Relaxed structures from a DFT study of a free-standing (110) film of 8 cation layers cut from polar orthorhombic (Pca21) Hf0.5Zr0.5O2; polar axis c, Hf and Zr in alternate planes, with 4 H2O taken up on each face per 37 Å² cell

They can include metastable forms, forms that only their symmetry keeps from distorting, and reference structures, such as a clean host or a free molecule. Many lattices were held, and may come from another functional. Learned potentials proposed many of the starting structures, and made any amorphous part.

A film (16 H, 8 Hf, 40 O and 8 Zr atoms), relaxed in r2SCAN+rVV10:
72
Lattice="5.0607 0 0 0 7.2744 0 0 0 31.8" pbc="T T F"
O 3.548 5.757 7.014
H 2.176 2.845 7.095
H 3.128 4.884 7.135
H 2.837 6.391 7.207
H 0.329 6.979 7.244
O 0.976 0.219 7.745
H 0.299 1.883 7.7
O 0.099 2.852 7.794
H 4.146 2.97 7.799
O 2.648 3.152 7.877
H 4.419 5.446 8.468
H 3.175 1.392 8.642
O 3.196 0.709 9.331
O 5.007 5.3 9.254
Zr 1.322 3.56 9.553
O 2.402 5.356 9.703
Hf 1.287 7.052 9.731
O 0.669 1.715 10.22
O 3.131 3.19 10.609
Hf 3.789 5.189 11.181
Zr 3.866 1.458 11.308
O 0.033 6.824 11.433
O 0.515 4.07 11.501
O 2.581 7.079 11.559
O 0.036 1.748 12.985
O 3.049 4.661 12.975
O 2.564 1.924 13.116
Zr 1.296 0.038 13.222
Hf 1.267 3.566 13.336
O 0.568 5.508 13.849
O 3.114 7.031 14.31
Hf 3.809 1.706 14.816
Zr 3.802 5.226 14.942
O 0.008 3.37 15.051
O 0.561 0.62 15.173
O 2.538 3.523 15.185
O 3.091 1.167 16.629
O 0.007 5.539 16.617
O 2.538 5.691 16.75
Zr 1.272 3.836 16.859
Hf 1.279 0.082 16.985
O 0.583 2.031 17.49
O 3.098 3.554 17.95
Hf 3.797 5.496 18.465
Zr 3.826 1.749 18.579
O 0.034 7.137 18.685
O 2.567 0.039 18.817
O 0.518 4.4 18.826
O 0.049 1.982 20.244
O 3.045 4.989 20.3
O 2.562 2.236 20.367
Zr 1.335 0.327 20.493
Hf 1.258 3.871 20.62
O 0.598 5.869 21.191
O 3.198 0.07 21.581
Hf 3.816 2.007 22.069
O 4.932 3.703 22.099
Zr 3.852 5.499 22.248
O 0.664 1.076 22.47
O 2.476 3.761 22.547
H 0.644 0.394 23.16
H 1.889 3.614 23.334
O 0.117 5.906 23.924
H 1.616 6.09 24.003
O 2.629 6.208 24.008
O 3.504 1.566 24.055
H 2.829 7.177 24.101
H 2.859 2.081 24.558
H 0.311 2.669 24.592
H 0.6 4.177 24.665
H 4.706 6.213 24.706
O 1.021 3.304 24.786

A film (16 H, 8 Hf, 40 O and 8 Zr atoms), relaxed in r2SCAN+rVV10:
72
Lattice="5.0607 0 0 0 7.2744 0 0 0 32.6" pbc="T T F"
O 3.512 5.762 6.989
H 2.148 2.849 7.066
H 3.092 4.888 7.11
H 2.802 6.397 7.184
H 0.295 6.984 7.212
O 0.944 0.222 7.712
H 0.269 1.888 7.668
O 0.07 2.857 7.76
H 4.117 2.974 7.768
O 2.619 3.153 7.849
H 4.386 5.451 8.435
H 3.139 1.399 8.61
O 4.975 5.304 9.22
O 3.163 0.714 9.297
Zr 1.29 3.564 9.523
O 2.37 5.36 9.671
Hf 1.255 7.056 9.698
O 0.637 1.719 10.187
O 3.099 3.195 10.576
Hf 3.757 5.194 11.147
Zr 3.833 1.462 11.274
O 0 6.828 11.399
O 0.483 4.075 11.468
O 2.548 7.083 11.524
O 0.004 1.753 12.95
O 3.017 4.665 12.941
O 2.533 1.928 13.081
Zr 1.264 0.043 13.188
Hf 1.236 3.57 13.302
O 0.537 5.512 13.815
O 3.084 7.035 14.274
Hf 3.778 1.71 14.78
Zr 3.772 5.231 14.909
O 5.039 3.374 15.017
O 0.529 0.624 15.138
O 2.509 3.527 15.151
O 3.059 1.172 16.593
O 5.038 5.544 16.581
O 2.509 5.696 16.716
Zr 1.241 3.84 16.823
Hf 1.248 0.086 16.951
O 0.553 2.035 17.456
O 3.067 3.558 17.915
Hf 3.767 5.5 18.433
Zr 3.793 1.753 18.542
O 0.003 7.143 18.649
O 2.538 0.043 18.784
O 0.489 4.403 18.788
O 0.012 1.99 20.209
O 2.532 2.237 20.338
O 3.016 4.988 20.266
Zr 1.303 0.333 20.459
Hf 1.225 3.875 20.583
O 0.564 5.869 21.136
O 3.155 0.07 21.562
Hf 3.796 2.004 22.035
O 4.9 3.703 22.073
Zr 3.831 5.499 22.216
O 0.644 1.087 22.422
O 2.431 3.771 22.514
H 0.59 0.382 23.097
H 1.811 3.659 23.263
O 0.128 6.057 23.794
H 1.593 6.052 23.943
O 3.413 1.533 24.03
O 2.622 6.128 24.011
H 2.831 7.091 24.117
H 4.181 1.761 24.575
H 4.752 6.119 24.648
H 1.962 2.216 24.662
O 1.136 2.726 24.871
H 1.375 3.291 25.611

A film (16 H, 8 Hf, 40 O and 8 Zr atoms), relaxed in r2SCAN+rVV10:
72
Lattice="5.0607 0 0 0 7.2744 0 0 0 32.6" pbc="T T F"
O 3.516 5.755 6.994
H 2.152 2.843 7.07
H 3.096 4.882 7.115
H 2.805 6.389 7.189
H 0.299 6.976 7.216
O 0.948 0.214 7.716
H 0.273 1.881 7.671
O 0.073 2.85 7.764
H 4.12 2.967 7.772
O 2.622 3.148 7.853
H 4.389 5.443 8.44
H 3.144 1.391 8.614
O 4.979 5.296 9.225
O 3.167 0.707 9.302
Zr 1.294 3.557 9.527
O 2.374 5.353 9.676
Hf 1.258 7.049 9.702
O 0.64 1.712 10.191
O 3.102 3.188 10.582
Hf 3.761 5.186 11.153
Zr 3.838 1.455 11.279
O 0.004 6.821 11.403
O 0.487 4.067 11.473
O 2.552 7.076 11.529
O 3.021 4.658 12.947
O 0.008 1.744 12.956
O 2.537 1.92 13.087
Zr 1.268 0.035 13.192
Hf 1.24 3.562 13.308
O 0.54 5.505 13.82
O 3.086 7.027 14.282
Hf 3.782 1.702 14.787
Zr 3.776 5.223 14.915
O 5.043 3.366 15.023
O 0.533 0.615 15.145
O 2.513 3.52 15.157
O 3.062 1.164 16.6
O 5.042 5.535 16.589
O 2.513 5.688 16.724
Zr 1.246 3.832 16.831
Hf 1.252 0.078 16.957
O 0.556 2.027 17.463
O 3.071 3.55 17.924
Hf 3.771 5.492 18.441
Zr 3.797 1.745 18.551
O 0.007 7.135 18.656
O 2.542 0.035 18.793
O 0.492 4.395 18.797
O 0.015 1.983 20.217
O 2.535 2.229 20.347
O 3.02 4.981 20.275
Zr 1.307 0.326 20.465
Hf 1.23 3.868 20.592
O 0.567 5.863 21.145
O 3.158 0.063 21.572
Hf 3.8 1.996 22.044
O 4.904 3.696 22.081
Zr 3.836 5.492 22.226
O 0.648 1.08 22.429
O 2.436 3.764 22.523
H 0.594 0.376 23.105
H 1.815 3.651 23.271
O 0.132 6.049 23.806
O 3.419 1.528 24.04
H 1.597 6.045 23.954
O 2.625 6.121 24.023
H 2.834 7.084 24.128
H 4.188 1.757 24.584
H 1.969 2.216 24.669
H 4.755 6.111 24.66
O 1.144 2.728 24.871
H 1.382 3.3 25.606
